Relaxed structures from a DFT study of B on Si's site at the intrinsic stacking fault on (111) in Si (Fd-3m)

They can include metastable forms, forms that only their symmetry keeps from distorting, and reference structures, such as a clean host or a free molecule. Many lattices were held, and may come from another functional. Learned potentials proposed many of the starting structures, and made any amorphous part.

A periodic cell with the fault and a point defect at one site (1 B and 191 Si atoms, charge -1), relaxed in r2SCAN:
192
Lattice="11.54 -6.6626 0 0 13.3252 0 0 0 25.1684" pbc="T T T"
Si 0 0.001 0.253
B 11.539 -6.661 2.335
Si 9.663 -3.388 2.344
Si 5.767 -3.329 2.339
Si 3.773 -0.01 2.344
Si 7.693 0.001 2.34
Si 1.877 3.275 2.344
Si 5.773 3.334 2.339
Si 9.643 3.401 2.344
Si 0 6.66 2.339
Si 3.847 6.664 2.34
Si 7.766 6.653 2.344
Si 1.896 10.064 2.344
Si 1.704 -0.982 3.025
Si 0 1.969 3.025
Si 9.835 5.679 3.026
Si 7.699 -4.444 3.104
Si 5.735 -1.098 3.108
Si 9.624 -1.145 3.108
Si 3.841 2.219 3.104
Si 7.72 2.246 3.108
Si 1.916 5.518 3.108
Si 5.804 5.565 3.108
Si 0 8.891 3.104
Si 3.82 8.909 3.108
Si 1.895 -1.093 5.398
Si 0 2.19 5.398
Si 9.644 5.569 5.398
Si 7.701 -4.445 5.462
Si 5.765 -1.109 5.463
Si 9.619 -1.114 5.462
Si 3.839 2.217 5.462
Si 7.696 2.226 5.463
Si 1.921 5.549 5.462
Si 5.775 5.553 5.463
Si 0 8.893 5.462
Si 3.844 8.889 5.463
Si 9.628 -5.558 6.243
Si 3.82 -2.204 6.216
Si 7.692 -2.222 6.244
Si 1.912 1.105 6.243
Si 5.769 1.114 6.244
Si 9.62 1.111 6.244
Si 0 4.412 6.216
Si 3.848 4.44 6.244
Si 7.72 4.458 6.216
Si 1.92 7.774 6.244
Si 5.771 7.777 6.244
Si 0 11.119 6.243
Si 9.618 -5.552 8.598
Si 3.835 -2.213 8.58
Si 7.692 -2.22 8.6
Si 1.921 1.11 8.598
Si 5.77 1.112 8.6
Si 9.617 1.11 8.6
Si 0 4.43 8.58
Si 3.848 4.442 8.6
Si 7.704 4.449 8.581
Si 1.922 7.773 8.6
Si 5.769 7.775 8.6
Si 0 11.107 8.598
Si 5.761 -3.325 9.382
Si 9.617 -3.332 9.39
Si 0 0.001 9.395
Si 3.844 0.002 9.39
Si 7.693 0.001 9.391
Si 1.923 3.33 9.39
Si 5.779 3.337 9.382
Si 9.618 3.334 9.39
Si 0 6.654 9.382
Si 3.847 6.664 9.391
Si 7.695 6.664 9.39
Si 1.921 9.996 9.39
Si 5.767 -3.328 11.759
Si 9.618 -3.33 11.765
Si 0 0.001 11.768
Si 3.847 0 11.765
Si 7.693 0.001 11.766
Si 1.923 3.333 11.765
Si 5.773 3.334 11.759
Si 9.616 3.333 11.765
Si 0 6.66 11.759
Si 3.847 6.664 11.766
Si 7.694 6.663 11.765
Si 1.924 9.996 11.765
Si 9.616 -5.551 12.562
Si 3.847 -2.22 12.565
Si 7.692 -2.221 12.559
Si 1.924 1.112 12.562
Si 5.77 1.113 12.559
Si 9.618 1.111 12.559
Si 0 4.443 12.565
Si 3.848 4.442 12.559
Si 7.693 4.443 12.565
Si 1.922 7.773 12.559
Si 5.77 7.776 12.559
Si 0 11.105 12.562
Si 9.616 -5.551 14.936
Si 3.848 -2.221 14.94
Si 7.693 -2.221 14.935
Si 1.924 1.112 14.936
Si 5.769 1.112 14.935
Si 9.618 1.112 14.935
Si 0 4.444 14.94
Si 3.847 4.442 14.935
Si 7.692 4.442 14.94
Si 1.923 7.774 14.935
Si 5.771 7.775 14.935
Si 0 11.105 14.936
Si 5.773 -3.332 15.734
Si 9.616 -3.33 15.731
Si 0 0.001 15.728
Si 3.847 0.002 15.731
Si 7.694 0.001 15.727
Si 1.924 3.332 15.731
Si 5.768 3.331 15.734
Si 9.617 3.332 15.731
Si 0 6.667 15.734
Si 3.847 6.664 15.727
Si 7.694 6.664 15.731
Si 1.923 9.995 15.731
Si 5.775 -3.333 18.092
Si 9.617 -3.331 18.088
Si 0 0.001 18.084
Si 3.845 0.001 18.088
Si 7.693 0.001 18.084
Si 1.923 3.331 18.088
Si 5.765 3.329 18.092
Si 9.617 3.334 18.088
Si 0 6.669 18.092
Si 3.847 6.664 18.084
Si 7.695 6.663 18.088
Si 1.923 9.996 18.088
Si 7.7 -4.444 18.887
Si 1.922 -1.108 18.877
Si 5.77 -1.11 18.874
Si 9.617 -1.109 18.874
Si 0 2.22 18.877
Si 3.841 2.218 18.887
Si 7.693 2.222 18.874
Si 1.923 5.553 18.874
Si 5.77 5.553 18.874
Si 9.618 5.554 18.877
Si 0 8.892 18.887
Si 3.847 8.884 18.874
Si 1.919 -1.107 21.236
Si 5.77 -1.111 21.231
Si 9.618 -1.109 21.231
Si 0 2.216 21.236
Si 7.692 2.223 21.231
Si 1.922 5.554 21.231
Si 5.77 5.552 21.231
Si 9.621 5.556 21.236
Si 3.848 8.885 21.231
Si 7.708 -4.449 21.251
Si 3.832 2.213 21.25
Si 0 8.902 21.25
Si 3.844 -2.218 22.019
Si 7.694 -2.221 22.019
Si 5.769 1.111 22.019
Si 9.617 1.113 22.019
Si 0 4.44 22.018
Si 3.846 4.442 22.019
Si 7.696 4.444 22.019
Si 1.923 7.776 22.019
Si 5.772 7.774 22.019
Si 9.634 -5.561 22.055
Si 1.906 1.101 22.055
Si 0 11.126 22.055
Si 9.666 -5.58 24.423
Si 3.838 -2.215 24.375
Si 7.696 -2.222 24.374
Si 1.874 1.083 24.423
Si 5.766 1.111 24.374
Si 9.617 1.115 24.374
Si 0 4.433 24.375
Si 3.844 4.441 24.374
Si 7.702 4.448 24.375
Si 1.922 7.778 24.374
Si 5.774 7.773 24.374
Si 0 11.162 24.423
Si 5.765 -3.327 25.151
Si 9.615 -3.343 25.158
Si 3.837 0.01 25.159
Si 7.693 0.001 25.153
Si 1.926 3.32 25.158
Si 5.775 3.335 25.151
Si 9.629 3.336 25.159
Si 0 6.658 25.151
Si 3.847 6.664 25.153
Si 7.703 6.672 25.159
Si 1.911 9.999 25.159

A periodic cell with the fault and a point defect at one site (1 B and 191 Si atoms, charge -1), relaxed in r2SCAN:
192
Lattice="11.54 -6.6626 0 0 13.3252 0 0 0 25.1684" pbc="T T T"
Si 0 0 2.059
Si 5.775 -3.333 2.329
Si 9.629 -3.335 2.321
Si 3.837 -0.008 2.321
Si 7.693 0.001 2.327
Si 1.911 3.328 2.321
Si 5.765 3.33 2.329
Si 9.614 3.345 2.321
Si 0 6.669 2.329
Si 3.846 6.663 2.327
Si 7.703 6.655 2.321
Si 1.926 10.007 2.321
Si 7.702 -4.446 3.104
Si 1.875 -1.082 3.057
Si 5.766 -1.109 3.106
Si 9.617 -1.113 3.106
Si 0 2.165 3.057
Si 3.838 2.217 3.104
Si 7.696 2.225 3.106
Si 1.922 5.549 3.106
Si 5.773 5.554 3.106
Si 9.665 5.581 3.057
Si 0 8.894 3.104
Si 3.844 8.887 3.106
Si 1.906 -1.1 5.425
Si 0 2.202 5.425
Si 9.634 5.563 5.425
Si 7.696 -4.442 5.461
Si 5.768 -1.109 5.462
Si 9.617 -1.111 5.462
Si 3.844 2.22 5.461
Si 7.694 2.223 5.461
Si 1.923 5.552 5.461
Si 5.771 5.553 5.462
Si 0 8.888 5.461
Si 3.846 8.885 5.461
Si 9.621 -5.554 6.244
Si 3.832 -2.212 6.23
Si 7.693 -2.221 6.249
Si 1.919 1.109 6.244
Si 5.769 1.113 6.248
Si 9.618 1.111 6.248
Si 0 4.426 6.23
Si 3.847 4.441 6.249
Si 7.708 4.451 6.23
Si 1.922 7.774 6.248
Si 5.771 7.775 6.248
Si 0 11.111 6.244
Si 9.618 -5.552 8.6
Si 3.84 -2.217 8.591
Si 7.693 -2.221 8.604
Si 1.921 1.11 8.6
Si 5.769 1.111 8.604
Si 9.617 1.111 8.604
Si 0 4.435 8.591
Si 3.847 4.442 8.604
Si 7.699 4.446 8.591
Si 1.923 7.774 8.604
Si 5.77 7.774 8.604
Si 0 11.107 8.6
Si 5.765 -3.328 9.39
Si 9.617 -3.332 9.395
Si 0 0.001 9.397
Si 3.845 0.001 9.395
Si 7.693 0.001 9.396
Si 1.922 3.331 9.395
Si 5.775 3.335 9.39
Si 9.617 3.334 9.395
Si 0 6.658 9.39
Si 3.847 6.664 9.396
Si 7.695 6.663 9.395
Si 1.922 9.996 9.395
Si 5.768 -3.329 11.767
Si 9.618 -3.33 11.77
Si 0 0.001 11.771
Si 3.846 0 11.77
Si 7.693 0.001 11.771
Si 1.923 3.333 11.77
Si 5.772 3.333 11.767
Si 9.616 3.333 11.77
Si 0 6.661 11.767
Si 3.847 6.664 11.771
Si 7.694 6.662 11.77
Si 1.924 9.996 11.77
Si 9.616 -5.551 12.566
Si 3.847 -2.22 12.57
Si 7.692 -2.221 12.565
Si 1.923 1.112 12.566
Si 5.769 1.112 12.565
Si 9.617 1.111 12.565
Si 0 4.443 12.57
Si 3.847 4.442 12.565
Si 7.693 4.442 12.57
Si 1.922 7.774 12.565
Si 5.77 7.775 12.565
Si 0 11.105 12.566
Si 9.616 -5.551 14.94
Si 3.849 -2.221 14.947
Si 7.693 -2.221 14.94
Si 1.923 1.111 14.94
Si 5.769 1.111 14.94
Si 9.617 1.111 14.94
Si 0 4.445 14.947
Si 3.847 4.442 14.94
Si 7.691 4.441 14.947
Si 1.923 7.774 14.94
Si 5.771 7.774 14.94
Si 0 11.105 14.94
Si 5.774 -3.333 15.741
Si 9.616 -3.331 15.736
Si 0 0.001 15.732
Si 3.847 0.002 15.736
Si 7.693 0.001 15.733
Si 1.924 3.332 15.736
Si 5.766 3.33 15.741
Si 9.617 3.332 15.736
Si 0 6.668 15.741
Si 3.847 6.664 15.733
Si 7.693 6.664 15.736
Si 1.923 9.994 15.736
Si 5.779 -3.336 18.101
Si 9.618 -3.332 18.092
Si 0 0 18.087
Si 3.845 0 18.092
Si 7.693 0 18.089
Si 1.922 3.331 18.093
Si 5.761 3.327 18.101
Si 9.617 3.334 18.093
Si 0 6.674 18.101
Si 3.847 6.663 18.089
Si 7.695 6.662 18.092
Si 1.923 9.996 18.092
Si 7.705 -4.448 18.898
Si 1.922 -1.109 18.88
Si 5.77 -1.111 18.878
Si 9.618 -1.109 18.878
Si 0 2.22 18.88
Si 3.835 2.215 18.898
Si 7.692 2.222 18.878
Si 1.923 5.554 18.878
Si 5.77 5.552 18.878
Si 9.618 5.554 18.88
Si 0 8.897 18.898
Si 3.848 8.884 18.878
Si 1.912 -1.103 21.236
Si 5.769 -1.113 21.235
Si 9.619 -1.109 21.235
Si 0 2.208 21.236
Si 7.691 2.224 21.235
Si 5.771 5.55 21.235
Si 1.92 5.553 21.235
Si 9.628 5.559 21.236
Si 3.849 8.886 21.235
Si 7.72 -4.456 21.264
Si 3.82 2.206 21.264
Si 0 8.915 21.264
Si 3.839 -2.216 22.018
Si 7.696 -2.224 22.018
Si 5.765 1.111 22.018
Si 9.619 1.116 22.018
Si 0 4.434 22.018
Si 3.844 4.438 22.018
Si 7.701 4.447 22.018
Si 1.921 7.778 22.018
Si 5.775 7.774 22.018
Si 9.644 -5.568 22.082
Si 1.895 1.095 22.082
Si 0 11.137 22.082
Si 3.841 -2.217 24.376
Si 7.72 -2.244 24.372
Si 5.735 1.1 24.372
Si 9.624 1.146 24.372
Si 0 4.436 24.376
Si 3.819 4.418 24.372
Si 7.699 4.446 24.376
Si 1.916 7.808 24.372
Si 5.804 7.763 24.372
Si 9.836 -5.678 24.455
Si 1.703 0.984 24.455
Si 0 11.358 24.455
Si 9.643 -3.399 25.136
Si 5.773 -3.332 25.141
B 0 0.001 25.146
Si 3.774 0.012 25.135
Si 7.693 0.001 25.141
Si 1.896 3.263 25.135
Si 5.767 3.331 25.141
Si 9.663 3.39 25.135
Si 0 6.666 25.141
Si 3.847 6.664 25.141
Si 7.767 6.674 25.136
Si 1.878 10.052 25.135
